Relaxed surfaces of CrAlGa2Ru4 (P4/mmm)

Miller indices refer to the conventional cell with roughly a = 4.2 Å, c = 6.0 Å. A slab's termination, or an adsorbate's site, needn't be the most stable one. Unless it was free, the lattice is the bulk crystal's, which may come from another functional.

A (100) slab (3 Al, 3 Cr, 6 Ga and 12 Ru atoms, net moment 2.8 μB), relaxed in r2SCAN with the first 8 atoms held:
24
Lattice="4.2183 0 0 0 5.9846 0 0 0 24.9657" pbc="T T F"
Cr 0 0 11.428
Ru 2.109 1.5 11.428
Ga 0 2.992 11.428
Ru 2.109 4.485 11.428
Ga 2.109 0 13.537
Ru 0 1.5 13.537
Al 2.109 2.992 13.537
Ru 0 4.485 13.537
Ga 0 2.992 6.99
Cr 0 0 7.22
Ru 2.109 1.557 7.291
Ru 2.109 4.427 7.291
Ru 0 1.513 9.252
Ru 0 4.472 9.252
Ga 2.109 0 9.364
Al 2.109 2.992 9.397
Ru 2.109 1.495 15.64
Ru 2.109 4.489 15.64
Cr 0 0 15.651
Ga 0 2.992 15.665
Ru 0 1.478 17.72
Al 2.109 2.992 17.742
Ru 0 4.507 17.72
Ga 2.109 0 17.786

A (112) slab (5 Al, 5 Cr, 10 Ga and 20 Ru atoms, net moment 4.3 μB), relaxed in r2SCAN:
40
Lattice="5.9655 0 0 0 8.45 0 0 0 22.8748" pbc="T T F"
Ga 0 2.174 7.11
Ga 0 6.279 7.069
Al 2.983 2.083 7.228
Cr 2.983 6.379 7.232
Ru 1.42 0.007 7.298
Ru 4.545 0.007 7.298
Ru 1.508 4.217 7.255
Ru 4.457 4.217 7.255
Ru 1.491 2.122 9.321
Ru 4.475 2.122 9.321
Cr 0 4.22 9.303
Ga 2.983 4.243 9.339
Ru 1.478 6.363 9.28
Ru 4.488 6.363 9.28
Al 0 0.024 9.4
Ga 2.983 0.014 9.353
Ru 1.494 0.006 11.449
Ru 4.472 0.006 11.449
Ga 0 2.133 11.437
Cr 2.983 2.133 11.437
Ru 1.494 4.259 11.426
Ru 4.472 4.259 11.426
Ga 0 6.358 11.437
Al 2.983 6.358 11.437
Ga 2.983 0.023 13.535
Al 0 4.242 13.475
Ga 2.983 4.252 13.521
Cr 0 0.046 13.572
Ru 1.491 2.144 13.554
Ru 4.475 2.144 13.554
Ru 1.478 6.353 13.595
Ru 4.488 6.353 13.595
Ru 1.508 0.048 15.62
Ru 4.457 0.048 15.62
Al 2.983 2.183 15.647
Ru 1.42 4.259 15.576
Ru 4.545 4.259 15.576
Cr 2.983 6.336 15.643
Ga 0 2.092 15.764
Ga 0 6.437 15.806

A (113) slab (7 Al, 7 Cr, 14 Ga and 28 Ru atoms, net moment 5.9 μB), relaxed in r2SCAN with the first 20 atoms held:
56
Lattice="5.9655 0 0 2.9828 10.7651 0 0 0 25.6156" pbc="T T F"
Cr 2.983 9.133 10.944
Ga 5.966 9.133 10.944
Ru 1.491 0.442 11.361
Ru 4.474 0.442 11.361
Ga 2.983 2.511 11.773
Al 5.966 2.511 11.773
Ru 1.491 4.581 12.185
Ru 4.474 4.581 12.185
Ga 2.983 6.654 12.602
Cr 5.966 6.654 12.602
Ru 4.474 8.727 13.019
Ru 7.457 8.727 13.019
Al 2.983 0.032 13.431
Ga 5.966 0.032 13.431
Ru 1.491 2.101 13.843
Ru 4.474 2.101 13.843
Cr 2.983 4.175 14.26
Ga 5.966 4.175 14.26
Ru 4.474 6.248 14.678
Ru 7.457 6.248 14.678
Ru 1.72 1.159 7.415
Ru 4.246 1.159 7.415
Ga 2.983 3.424 7.496
Cr 5.966 3.226 7.595
Ru 1.527 5.419 8.127
Ru 4.439 5.419 8.127
Al 5.966 7.484 8.449
Ga 2.983 7.618 8.405
Ru 4.55 9.642 8.812
Ru 7.381 9.642 8.811
Ga 5.966 0.839 9.316
Cr 2.983 0.95 9.513
Ru 1.502 2.936 9.655
Ru 4.463 2.936 9.655
Ga 5.965 5.007 10.137
Al 2.983 5.007 10.164
Ru 4.468 7.079 10.508
Ru 7.463 7.079 10.508
Al 2.983 8.314 15.016
Ga 5.966 8.305 15.059
Ru 4.461 10.353 15.53
Ru 7.47 10.353 15.53
Ga 2.983 1.696 15.886
Cr 5.965 1.664 15.915
Ru 1.478 3.807 16.384
Ru 4.487 3.807 16.384
Ga 2.983 5.792 16.803
Al 5.966 5.871 16.753
Ru 4.411 7.913 17.072
Ru 7.52 7.913 17.071
Cr 5.965 9.886 17.507
Ga 2.983 9.94 17.747
Ru 1.511 1.177 17.938
Ru 4.454 1.177 17.938
Al 2.983 3.134 18.242
Ga 5.965 3.11 18.31

A (001) slab (2 Al, 2 Cr, 4 Ga and 8 Ru atoms, net moment 2.1 μB), relaxed in r2SCAN with the first 8 atoms held:
16
Lattice="4.2183 0 0 0 4.2183 0 0 0 24.8964" pbc="T T F"
Ru 2.109 0 10.209
Ru 0 2.109 10.209
Ga 0 0 11.702
Al 2.109 2.109 11.702
Ru 2.109 0 13.195
Ru 0 2.109 13.195
Cr 0 0 14.694
Ga 2.109 2.109 14.694
Ru 2.109 0 7.358
Ru 0 2.109 7.358
Cr 0 0 8.626
Ga 2.109 2.109 8.747
Ru 2.109 0 16.268
Ru 0 2.109 16.268
Ga 0 0 17.543
Al 2.109 2.109 17.508
